Relaxed structures: amorphous SiO2/HfO2 with an oxide layer of 50% Bi and 50% Ti

Each slab has the added oxide between SiO2 below and HfO2 above. Learned potentials melted, quenched and relaxed it. DFT then relaxed only its middle, for up to 12 steps.

A slab (Bi4Hf24O110Si24Ti4), relaxed in r2SCAN:
166
Lattice="10.5 0 0 0 10.5 0 0 0 29" pbc="T T F"
O 4.976 3.59 5.129
O 7.311 4.863 5.181
O 5.118 6.359 5.19
O 6.064 8.851 5.242
O 5.819 0.955 5.331
O 8.697 2.614 5.436
O 8.28 0.032 5.462
O 0.345 1.408 5.508
O 3.318 1.573 5.608
Si 5.746 4.946 5.646
O 3.46 8.271 5.845
Si 4.845 2.131 5.881
O 9.864 5.05 5.939
Si 5.002 7.804 5.919
Si 6.719 10.214 5.866
Si 9.296 1.217 6.012
Si 8.514 4.124 5.993
Si 1.825 1.175 6.186
O 1.703 10.051 6.191
O 1.164 7.209 6.397
Si 2.095 8.552 6.671
Si 0.31 5.913 6.971
O 5.679 4.941 7.278
O 5.481 2.404 7.391
O 1.847 2.175 7.474
O 7.958 3.794 7.49
O 5.318 7.782 7.519
O 6.62 9.999 7.504
O 9.252 0.925 7.641
O 1.253 4.799 7.703
Si 6.4 3.652 7.963
O 9.771 6.56 7.996
O 2.117 8.838 8.27
Si 1.799 3.466 8.452
Si 5.643 9.071 8.453
O 8.858 8.914 8.67
O 4.357 10.012 8.771
Si 8.89 0.02 8.95
O 3.273 3.813 9.115
Si 9.33 7.46 9.24
Si 2.879 9.639 9.446
O 6.559 3.702 9.532
O 0.933 2.926 9.72
O 2.33 0.612 9.806
O 7.986 6.796 9.846
O 7.621 0.503 9.869
O 6.164 8.643 9.892
O 10.148 0.213 9.971
O 0.085 7.543 10.275
Si 1.726 1.84 10.632
Si 3.527 4.041 10.724
Si 6.897 7.564 10.82
O 2.505 8.684 10.752
Si 6.574 3.737 11.136
O 2.821 5.354 11.266
O 2.939 2.633 11.382
O 5.005 4.119 11.404
Si 1.087 8.13 11.407
Si 7.311 0.755 11.472
Si 10.218 0.243 11.587
O 5.92 6.567 11.612
O 6.784 2.248 11.656
O 0.817 1.395 11.887
O 7.662 4.64 11.912
O 7.829 7.989 12.082
O 0.294 9.36 12.133
O 8.817 0.684 12.221
O 6.453 10.289 12.377
O 1.317 7.114 12.664
Bi 4.022 6.03 12.948
Ti 7.683 6.226 12.893
O 3.82 0.398 13.382
O 9.309 6.643 13.655
Bi 2.632 2.074 13.837
O 3.726 4.021 13.889
Si 0.374 6.946 14.043
Bi 7.711 9.856 14.21
O 6.573 5.871 14.282
O 4.448 8.41 14.604
Si 4.288 10.04 14.681
O 0.766 5.631 14.867
O 0.686 8.225 14.971
O 0.007 0.163 15.187
O 5.749 10.488 15.267
O 3.662 6.018 15.35
O 8.001 1.08 15.542
O 9.461 3.363 15.528
O 3.687 2.287 15.659
Bi 7.069 4.323 15.756
O 3.043 10.258 15.763
Ti 3.627 4.184 15.872
Ti 1.16 9.612 16.127
Ti 4.182 7.449 16.234
O 7.678 8.86 16.304
Hf 9.829 1.602 16.475
Hf 10.313 4.925 16.453
O 1.922 4.082 16.654
O 5.161 4.266 16.812
O 8.288 5.777 16.804
O 2.667 7.95 16.956
Hf 6.909 0.296 17.128
O 1.25 1.073 17.105
Hf 3.206 1.251 17.436
O 5.441 1.558 17.643
O 5.338 6.805 17.619
Hf 7.261 7.648 17.752
O 0.478 9.05 17.795
O 10.289 3.189 17.927
O 8.784 0.691 18.038
O 0.53 5.871 18.067
O 5.931 9.315 18.073
Hf 1.7 4.049 18.725
Hf 1.688 7.425 18.688
O 3.268 10.287 18.678
O 3.297 2.769 18.793
O 2.859 5.613 18.993
O 8.369 8.418 19.109
O 7.522 2.826 19.218
Hf 5.551 2.591 19.42
Hf 9.884 9.556 19.527
Hf 9.445 2.585 19.729
Hf 4.632 6.24 19.727
Hf 4.689 9.486 19.733
O 3.348 7.895 19.77
O 0.007 0.919 20.113
O 5.518 4.485 20.125
O 5.654 0.778 20.224
O 0.391 4.009 20.211
O 5.856 7.763 20.176
O 0.541 8.076 20.175
O 4.401 2.603 21.844
O 9.652 2.599 21.843
O 4.403 6.096 21.839
O 9.651 6.101 21.839
O 4.401 9.612 21.836
O 9.649 9.611 21.835
O 1.677 2.601 22.042
O 6.927 2.598 22.033
O 1.674 6.098 22.036
O 6.925 6.094 22.04
O 1.674 9.603 22.032
O 6.923 9.598 22.036
Hf 5.808 0.848 22.325
Hf 0.558 0.851 22.327
Hf 0.56 4.348 22.331
Hf 5.808 4.345 22.33
Hf 5.814 7.846 22.326
Hf 0.561 7.851 22.323
Hf 3.145 2.599 23.43
Hf 8.392 2.595 23.425
Hf 3.146 6.098 23.421
Hf 8.396 6.095 23.424
Hf 3.145 9.603 23.42
Hf 8.396 9.6 23.421
O 9.683 0.848 23.8
O 4.434 0.851 23.798
O 4.436 4.35 23.802
O 9.684 4.35 23.799
O 1.999 7.851 23.845
O 4.438 7.852 23.791
O 9.688 7.852 23.792
O 1.992 0.848 23.854
O 7.241 0.848 23.851
O 7.244 4.344 23.855
O 1.996 4.352 23.856
O 7.249 7.846 23.851

A slab (Bi4Hf24O110Si24Ti4), relaxed in r2SCAN:
166
Lattice="10.5 0 0 0 10.5 0 0 0 30" pbc="T T F"
O 4.485 0.013 5.098
O 4.401 7.62 5.16
O 4.502 2.638 5.644
O 2.312 8.982 5.738
Si 3.951 9.093 5.697
O 3.802 5.15 5.84
Si 5.057 1.201 6.095
O 6.688 1.162 6.26
Si 4.222 6.594 6.441
O 2.048 3.235 6.472
Si 3.596 3.694 6.488
O 0.42 6.954 6.875
Si 1.615 8.083 6.947
O 8.996 0.065 7.147
O 10.227 4.294 7.097
O 5.656 6.439 7.183
O 4.698 9.013 7.16
O 8.428 6.353 7.373
O 2.917 7.122 7.356
Si 7.608 0.792 7.576
O 4.47 0.941 7.612
Si 0.862 3.185 7.572
Si 9.959 5.845 7.614
O 0.916 9.347 7.748
O 0.477 1.61 7.755
Si 10.395 0.1 8.009
O 4.059 3.789 8.036
Si 6.963 6.134 8.075
Si 5.059 10.08 8.308
O 8.03 2.126 8.447
O 6.933 4.547 8.366
O 6.671 10.283 8.475
O 1.39 3.783 8.999
O 10.288 5.965 9.155
Si 7.363 3.33 9.342
O 6.758 7.145 9.324
O 9.85 10.395 9.543
Si 4.522 3.626 9.589
O 4.38 9.542 9.635
O 5.924 2.806 9.875
Bi 4.012 7.218 9.913
O 3.413 2.589 10.235
O 4.583 5.09 10.224
Si 1.879 3.085 10.415
O 8.35 3.952 10.499
Si 0.464 6.579 10.483
O 2.032 6.773 10.493
O 10.333 8.049 10.647
Si 9.466 9.365 10.724
Si 7.028 7.587 10.868
O 7.901 8.959 10.878
O 0.909 1.945 11.043
O 7.832 6.382 11.541
O 2 4.19 11.578
Si 8.767 5.072 11.642
O 10.3 5.591 11.583
O 5.597 7.802 11.611
O 9.892 10.084 12.122
Ti 10.368 1.321 12.446
O 8.807 2.033 12.68
O 6.255 3.42 13.121
Si 2.322 4.362 13.123
O 8.661 4.54 13.152
O 2.108 5.925 13.442
O 3.868 4.077 13.545
Bi 4.826 2.044 13.624
Bi 5.366 8.434 13.831
Ti 7.862 3.121 13.928
O 1.425 3.317 14
O 3.243 8.235 14.014
O 0.32 0.852 14.207
O 5.799 6.519 14.164
Si 2.6 6.898 14.623
Bi 10.155 9.261 14.647
O 6.807 1.498 14.717
Hf 5.201 4.941 15.141
O 7.195 4.372 15.405
O 9.089 2.305 15.51
O 1.227 7.049 15.516
Hf 0.667 2.449 15.601
O 4.623 2.927 15.571
O 8.456 7.266 15.556
O 10.291 4.672 15.67
O 3.542 6.133 15.699
O 8.465 9.989 15.716
O 2.266 1.193 15.942
Ti 7.829 1.193 16.232
O 5.783 8.56 16.294
Si 0.721 5.77 16.414
O 0.684 9.689 16.433
O 5.035 0.605 16.47
Hf 8.394 5.484 16.491
Si 2.165 10.295 16.729
O 3.415 9.263 16.811
Si 4.989 2.149 16.948
Hf 7.723 8.393 17.022
O 5.17 5.041 17.185
Si 5.051 9.68 17.275
O 6.552 2.428 17.355
O 1.735 4.907 17.353
O 10.137 6.438 17.401
O 0.748 2.424 17.827
O 8.95 4.14 17.939
Hf 3.534 5.835 17.945
O 6.838 10.023 17.946
O 8.763 1.274 17.988
O 3.889 2.42 18.068
O 7.418 6.66 18.059
O 9.371 8.845 18.221
O 1.931 0.025 18.357
O 1.962 7.295 18.583
O 4.578 7.378 18.748
Hf 10.172 0.151 18.809
Ti 0.066 3.873 18.853
O 4.723 9.879 18.906
Hf 7.629 2.977 19.043
Hf 10.473 7.395 19.151
Hf 2.573 1.75 19.383
Hf 3.057 8.762 19.549
Hf 5.993 6.346 19.843
O 6.806 4.535 19.853
O 3.994 5.212 19.898
O 9.464 2.945 20.042
O 0.006 5.52 19.958
Hf 6.795 10.188 19.995
O 6.48 1.731 20.129
O 1.583 3.462 20.131
O 0.792 8.958 20.14
O 0.759 1.017 20.348
O 8.799 10.285 20.334
O 3.155 0.109 20.651
O 6.679 8.265 20.666
O 3.888 2.505 20.792
O 9.236 7.517 21.039
O 3.33 7.886 21.29
Hf 3.036 4.311 21.427
Hf 0.175 2.406 21.691
Hf 5.519 2.324 21.936
O 6.109 6.185 21.937
Hf 10.157 9.35 21.889
Hf 10.296 5.935 21.993
O 6.341 0.316 22.081
O 1.796 5.686 22.226
Hf 2.7 0.595 22.461
O 9.89 4.02 22.507
Hf 7.562 7.639 22.542
O 9.848 0.852 22.603
O 1.947 2.524 22.633
O 4.581 4.147 22.735
O 7.369 2.727 22.799
O 1.414 9.65 22.764
O 0.328 7.561 23.012
Hf 2.419 7.719 23.016
O 8.626 6.06 23.248
O 8.504 9.318 23.16
O 4.416 1.338 23.285
Hf 8.138 0.976 23.719
O 3.536 9.452 23.716
Hf 5.456 9.903 23.698
Hf 5.223 5.861 23.758
Hf 8.262 4.103 23.933
O 6.021 7.931 23.868
O 3.469 6.592 24.26
O 6.608 4.862 24.732
O 8.86 2.448 24.838
O 6.696 0.284 24.889

A slab (Bi4Hf24O110Si24Ti4), relaxed in r2SCAN:
166
Lattice="10.5 0 0 0 10.5 0 0 0 29" pbc="T T F"
O 0.985 2.749 5.034
O 1.237 5.369 5.161
O 4.037 5.784 5.232
O 2.121 0.061 5.408
O 10.129 0.573 5.409
O 2.299 7.861 5.386
O 9.185 4.072 5.617
Si 1.067 1.28 5.744
Si 0.334 4.105 5.731
O 6.572 4.59 5.72
Si 2.515 6.272 5.709
O 8.583 8.67 5.714
O 7.373 2.01 5.796
O 6.233 7.219 5.78
Si 5.492 5.781 6.046
Si 7.741 3.559 6.248
Si 1.964 9.177 6.283
Si 9.562 9.841 6.322
O 6.373 9.893 6.253
Si 7.108 8.425 6.412
Si 7.122 0.737 6.811
O 0.416 9.106 6.833
O 8.574 0.166 7.338
O 1.441 1.63 7.312
O 0.587 4.054 7.332
O 2.531 6.176 7.327
O 5.068 5.57 7.606
O 2.905 9.26 7.609
O 7.752 3.458 7.904
O 3.155 3.699 7.877
Si 1.657 3.068 8.049
O 7.347 8.009 7.972
O 6.284 1.317 8.068
Si 3.575 5.255 8.161
Si 6.795 2.626 8.909
Si 2.894 9.064 9.235
Si 7.737 7.659 9.507
O 1.321 3.018 9.589
O 5.871 3.811 9.573
O 1.37 8.713 9.649
O 3.318 5.413 9.729
O 9.316 8.034 9.681
O 7.502 6.04 9.773
O 3.864 7.861 9.77
O 3.392 10.37 10.092
O 7.622 1.992 10.151
Si 6.475 5.027 10.523
O 6.878 8.511 10.54
Si 0.106 8.359 10.575
Si 3.883 6.55 10.734
Si 0.71 3.209 11.039
O 9.623 3.51 10.992
O 5.33 5.964 11.188
Si 8.217 2.828 11.389
O 0.408 6.989 11.401
O 10.341 9.677 11.547
O 0.918 1.752 11.683
O 7.266 4.144 11.684
Si 3.695 10.37 11.713
O 1.362 4.478 11.791
O 2.91 6.608 12.035
O 4.356 1.281 12.227
O 4.677 9.197 12.183
Si 0.766 0.285 12.32
Si 1.41 6.038 12.273
Bi 6.809 9.402 12.433
O 2.235 10.143 12.444
O 8.381 1.77 12.6
O 7.795 7.727 13.38
O 4.723 3.46 13.624
Bi 9.153 5.359 13.555
O 0.068 0.662 13.777
Si 4.492 1.887 13.761
O 0.71 6.071 13.755
Si 9.28 1.793 14
O 9.769 3.318 14.133
O 3.305 1.197 14.641
O 5.714 1.152 14.643
O 5.745 8.871 14.636
Ti 4.682 4.826 14.908
O 3.057 5.527 14.924
O 5.96 6.103 15.076
Ti 7.082 7.569 15.088
O 8.481 1.089 15.175
Ti 4.472 10.038 15.228
O 8.64 6.092 15.423
O 2.813 9.301 15.438
Bi 1.423 0.302 15.93
Bi 1.506 6.189 16.111
O 7.593 3.351 16.331
Hf 6.91 1.546 16.378
O 4.72 3.893 16.395
O 7.754 8.461 16.501
O 0.44 9.06 16.622
O 0.115 4.594 16.689
O 4.881 10.199 16.961
Hf 8.442 4.891 17.065
O 7.641 0.45 17.893
O 2.483 4.975 17.891
O 10.09 2.034 17.978
O 5.713 2.167 18.036
O 2.547 7.624 18.094
O 2.559 2.427 18.163
O 6.939 5.631 18.157
O 9.73 7.366 18.171
Hf 4.244 3.59 18.271
Ti 0.756 8.699 18.34
Hf 0.74 3.631 18.391
Hf 8.064 8.9 18.429
O 6.017 8.263 18.531
Hf 4.096 9.013 18.461
O 2.171 10.117 18.541
O 9.317 4.538 18.898
O 9.974 9.8 19.076
O 4.485 5.19 19.52
Hf 9.386 1.164 19.61
Hf 2.641 6.223 19.633
Hf 6.058 6.571 19.629
Hf 6.269 1.047 19.687
Hf 2.698 1.182 19.754
Hf 9.797 6.23 19.82
O 4.441 10.448 19.762
O 1.014 5.014 19.958
O 7.95 7.361 20.132
O 0.926 7.586 20.146
O 7.663 10.152 20.103
O 0.827 2.121 20.185
O 7.797 2.333 20.181
O 4.281 2.459 20.172
O 4.198 7.648 20.151
O 2.586 1.17 21.835
O 6.095 1.173 21.833
O 9.596 1.173 21.828
O 2.584 6.422 21.837
O 6.093 6.427 21.833
O 9.591 6.426 21.839
O 2.589 3.694 22.035
O 6.091 3.698 22.025
O 9.59 3.7 22.027
O 2.599 8.947 22.032
O 6.098 8.95 22.023
O 9.601 8.948 22.032
Hf 0.838 2.58 22.318
Hf 4.341 2.582 22.32
Hf 7.843 2.582 22.314
Hf 0.848 7.83 22.325
Hf 4.348 7.833 22.319
Hf 7.848 7.833 22.319
Hf 2.59 5.165 23.42
Hf 6.093 5.167 23.414
Hf 9.59 5.166 23.42
Hf 2.599 10.416 23.42
Hf 6.1 10.415 23.415
Hf 9.601 10.418 23.416
O 0.842 1.204 23.79
O 4.344 1.207 23.788
O 7.852 1.207 23.784
O 0.836 4.013 23.847
O 4.344 4.017 23.845
O 7.84 4.016 23.843
O 0.842 6.455 23.797
O 4.34 6.457 23.786
O 7.839 6.459 23.792
O 4.354 9.265 23.847
O 7.847 9.266 23.845
O 0.852 9.263 23.852

A slab (Bi4Hf24O110Si24Ti4), relaxed in r2SCAN:
166
Lattice="10.5 0 0 0 10.5 0 0 0 29" pbc="T T F"
O 5.09 1.649 5.098
O 2.459 2.173 5.114
O 3.092 10.142 5.081
O 7.808 2.2 5.363
O 2.63 7.328 5.388
Si 3.602 1.123 5.584
O 6.095 4.151 5.625
O 10.441 2.784 5.678
O 9.418 0.23 5.842
Si 6.279 2.517 5.815
O 2.141 4.635 5.772
O 0.182 6.115 5.834
Si 3.26 8.761 5.931
Si 1.507 3.139 6.011
Si 9.194 1.832 6.14
Si 1.749 6.162 6.164
O 4.846 8.746 6.155
O 8.343 5.433 6.271
O 9.32 8.074 6.398
Si 6.777 5.261 6.615
O 6.265 6.781 6.571
O 7.219 9.412 6.693
Si 9.443 6.507 6.77
Si 8.832 9.543 6.794
Si 6.088 8.315 7.061
O 3.617 1.126 7.215
O 6.202 2.205 7.414
O 2.619 8.9 7.409
O 1.699 2.822 7.606
O 8.988 1.961 7.765
O 1.749 6.509 7.771
O 6.53 4.688 8.115
Si 3.077 2.262 8.242
O 4.138 3.494 8.342
O 9.324 9.931 8.293
O 9.465 6.393 8.401
Si 5.746 3.326 8.492
Si 2.61 7.685 8.483
O 5.972 8.357 8.694
O 3.969 6.852 8.797
Si 9.16 0.896 8.977
O 2.931 1.658 9.749
Si 5.224 7.335 9.707
O 10.49 1.303 9.8
O 2.181 8.316 9.904
O 7.914 0.929 10.036
O 6.217 3.293 10.034
Si 9.298 6.298 10.016
O 5.964 6.043 10.271
O 8.368 4.977 10.35
Si 6.808 4.714 10.643
O 8.494 7.578 10.646
O 0.242 6.325 10.68
O 4.644 8.175 10.942
O 0.446 3.685 11.043
Si 0.186 2.138 11.179
Si 3.1 8.573 11.242
Si 2.905 1.201 11.318
Bi 1.782 5.251 11.482
O 3.156 10.142 11.546
Si 8.12 0.789 11.653
O 8.795 9.864 11.938
O 1.448 1.489 11.97
O 9.304 1.882 12.036
Si 8.561 8.265 12.125
O 4.032 1.989 12.189
O 6.526 4.441 12.207
O 2.524 7.651 12.418
O 6.849 1.124 12.604
O 7.192 8.108 12.946
O 9.741 7.646 13.027
O 4.088 5.331 13.199
Si 5.573 4.782 13.445
Ti 5.296 1.713 13.473
O 1.393 5.554 13.558
Ti 3.174 6.85 14.049
O 4.641 7.774 14.13
O 9.256 4.738 14.208
O 5.548 3.377 14.338
O 6.443 5.709 14.441
Hf 10.248 6.396 14.428
Bi 9.028 2.745 14.507
O 4.66 0.822 14.833
Hf 6.579 7.875 14.798
O 1.475 7.785 15.108
O 8.432 7.122 15.64
O 6.614 9.622 15.8
O 0.205 2.557 15.858
O 3.445 6.036 15.883
Bi 0.871 0.442 16.238
O 3.756 8.995 16.167
O 9.087 0.518 16.263
Hf 6.752 4.926 16.307
O 8.065 3.359 16.369
Bi 3.316 4.029 16.503
Ti 4.553 0.009 16.597
O 0.12 6.316 16.603
O 5.98 6.911 16.592
Si 1.111 7.623 16.668
O 3.018 0.927 17.247
Ti 7.643 10.386 17.168
Hf 4.235 7.432 17.392
O 0.16 8.776 17.407
O 6.039 0.891 17.498
O 5.306 4.337 17.542
Hf 9.465 2.495 17.72
Hf 8.898 7.074 17.666
O 2.215 7.593 17.858
O 2.212 4.715 18.021
O 7.681 5.491 17.991
O 0.621 1.307 18.152
O 7.823 8.719 18.174
O 4.946 9.144 18.328
O 8.173 1.278 18.551
O 9.917 3.973 18.857
O 4.941 6.672 19.199
O 10.182 6.828 19.237
Hf 2.442 1.381 19.27
O 4.345 1.796 19.381
Hf 6.267 1.491 19.53
Hf 6.25 5.141 19.513
Hf 0.996 4.891 19.564
Hf 1.09 8.23 19.577
Hf 6.253 8.402 19.63
O 6.965 3.305 20.028
O 2.056 10.041 20.007
O 1.94 3.156 20.117
O 7.334 6.71 20.142
O 2.067 6.662 20.174
O 6.911 10.187 20.186
O 0.753 1.434 21.742
O 0.748 4.93 21.742
O 0.75 8.432 21.744
O 6.002 1.429 21.754
O 5.998 4.924 21.756
O 5.999 8.42 21.755
O 3.282 1.429 21.938
O 8.53 1.427 21.948
O 3.278 4.933 21.94
O 3.279 8.432 21.94
O 8.525 4.924 21.956
O 8.528 8.426 21.951
Hf 2.164 3.18 22.221
Hf 7.413 3.174 22.242
Hf 2.163 6.681 22.224
Hf 7.413 6.675 22.242
Hf 2.164 10.181 22.224
Hf 7.416 10.176 22.238
Hf 4.748 1.427 23.335
Hf 10.005 1.428 23.333
Hf 4.746 4.928 23.336
Hf 10.005 4.925 23.334
Hf 4.747 8.428 23.336
Hf 10.003 8.427 23.334
O 0.8 3.18 23.7
O 6.043 3.175 23.715
O 0.799 6.679 23.701
O 6.044 6.673 23.715
O 0.799 10.183 23.699
O 6.043 10.177 23.705
O 3.601 3.18 23.751
O 8.858 3.174 23.767
O 3.601 6.682 23.755
O 8.859 6.679 23.764
O 3.6 10.179 23.758
O 8.857 10.179 23.764

A slab (Bi4Hf24O110Si24Ti4), relaxed in r2SCAN:
166
Lattice="10.5 0 0 0 10.5 0 0 0 29" pbc="T T F"
O 4.387 8.602 5.091
O 2.157 7.042 5.231
O 7.006 9.18 5.256
O 1.742 9.541 5.309
O 4.971 0.527 5.501
O 9.665 8.575 5.519
Si 2.89 8.423 5.667
Si 5.517 9.542 5.808
O 5.868 2.868 5.946
O 10.315 5.756 5.911
O 10.125 0.453 6.039
O 2.182 4.626 5.971
O 7.888 6.806 6.015
O 8.047 4.34 6.115
Si 8.16 8.385 6.09
Si 0.329 9.527 6.129
Si 1.388 6 6.208
O 3.144 2.26 6.254
Si 4.702 1.822 6.412
O 0.4 2.81 6.429
Si 8.85 5.644 6.579
Si 1.938 3.24 6.734
Si 7.188 3.207 6.837
Si 9.874 1.693 7.011
O 8.286 2.009 6.993
O 3.113 8.473 7.284
O 5.635 9.435 7.421
O 1.496 6.551 7.74
O 8.072 8.752 7.684
O 0.643 9.047 7.666
O 4.987 1.571 8.005
O 8.966 5.626 8.203
Si 1.843 8.073 8.208
O 1.97 3.516 8.318
O 6.578 3.609 8.307
O 10.328 1.296 8.495
Si 6.776 9.222 8.548
Si 5.538 2.571 9.14
O 5.948 8.165 9.487
O 4.242 3.387 9.629
O 7.357 10.313 9.589
Si 8.717 5.39 9.735
Si 2.661 3.633 9.793
O 1.794 8.007 9.794
O 9.327 3.902 9.947
Si 0.505 1.45 9.995
O 7.138 5.389 10.149
O 1.177 0.023 10.264
O 5.998 1.704 10.434
O 3.654 9.555 10.361
O 1.707 2.498 10.467
Si 4.939 8.604 10.677
Si 2.085 9.288 10.742
O 2.739 4.985 10.767
O 9.424 6.341 10.895
Si 6.77 0.363 11.034
O 9.855 1.773 11.116
O 4.402 7.193 11.296
Si 9.146 3.191 11.402
Si 6.767 4.774 11.608
O 5.81 9.629 11.609
O 7.541 3.335 11.76
O 5.19 4.745 11.843
Si 3.843 5.702 11.755
O 7.767 0.654 12.242
O 1.774 8.972 12.267
Si 9.186 5.799 12.424
O 9.79 4.262 12.477
O 7.543 5.757 12.664
O 3.422 5.938 13.305
O 9.725 6.609 13.688
Bi 1.819 10.412 13.801
O 10.207 1.838 13.955
Bi 5.019 7.141 14.178
Bi 8.651 0.503 14.274
O 3.574 9.052 14.343
O 10.41 9.538 14.459
Si 9.58 5.967 15.195
O 5.44 5.265 15.311
O 8.317 4.905 15.415
O 0.335 4.967 15.384
Hf 10.407 3.026 15.613
Bi 3.372 4.022 15.943
O 1.734 2.4 16.049
O 8.768 1.994 16.14
O 9.323 7.277 16.128
Ti 0.473 8.674 16.106
O 1.879 9.989 16.077
O 5.01 0.124 16.239
O 4.825 7.774 16.199
Ti 3.704 9.352 16.157
O 1.663 7.425 16.268
Ti 6.758 4.553 16.355
O 5.194 2.958 16.498
Ti 5.266 1.347 17.557
O 6.839 5.942 17.591
O 10.393 3.37 17.849
O 7.045 0.76 17.866
O 7.264 3.47 17.869
O 2.977 3.652 17.95
O 10.465 8.684 17.922
O 10.472 0.846 18.012
O 3.428 1.005 18.022
O 3.523 6.126 18.003
O 3.454 8.715 18.043
O 7.024 8.442 18.081
Hf 8.709 1.944 18.242
O 0.031 6.137 18.181
Hf 5.222 7.334 18.244
Hf 1.665 2.005 18.283
Hf 8.745 7.227 18.269
Hf 1.785 7.151 18.41
O 5.275 0.52 19.488
Hf 10.463 4.613 19.529
Hf 6.981 9.894 19.507
Hf 6.906 4.532 19.561
Hf 3.579 4.68 19.573
O 8.577 5.746 19.621
Hf 3.493 10.043 19.59
Hf 10.476 9.952 19.566
O 5.334 5.854 19.677
O 1.718 0.528 19.796
O 8.697 0.495 19.767
O 1.788 5.704 19.854
O 8.831 8.45 19.937
O 1.58 3.176 19.977
O 8.736 3.21 19.971
O 5.196 3.334 19.965
O 1.679 8.48 19.967
O 5.185 8.523 19.962
O 3.46 4.378 21.65
O 6.962 4.374 21.649
O 10.459 4.377 21.648
O 3.467 9.623 21.645
O 6.961 9.626 21.647
O 10.468 9.628 21.644
O 3.463 1.849 21.836
O 6.958 1.849 21.84
O 10.46 1.852 21.842
O 3.461 7.098 21.846
O 6.965 7.096 21.837
O 10.457 7.1 21.843
Hf 1.711 2.967 22.128
Hf 5.21 2.969 22.131
Hf 8.709 2.967 22.131
Hf 1.71 8.214 22.128
Hf 5.214 8.215 22.129
Hf 8.71 8.216 22.128
Hf 3.463 0.379 23.227
Hf 6.96 0.381 23.231
Hf 10.462 0.379 23.229
Hf 3.458 5.628 23.235
Hf 6.961 5.63 23.233
Hf 10.456 5.629 23.234
O 1.708 4.333 23.604
O 5.207 4.337 23.605
O 8.708 4.337 23.604
O 1.715 9.583 23.599
O 5.214 9.586 23.602
O 8.715 9.589 23.596
O 1.715 1.525 23.652
O 5.208 1.53 23.658
O 8.709 1.529 23.658
O 1.704 6.775 23.658
O 5.213 6.778 23.656
O 8.707 6.781 23.663
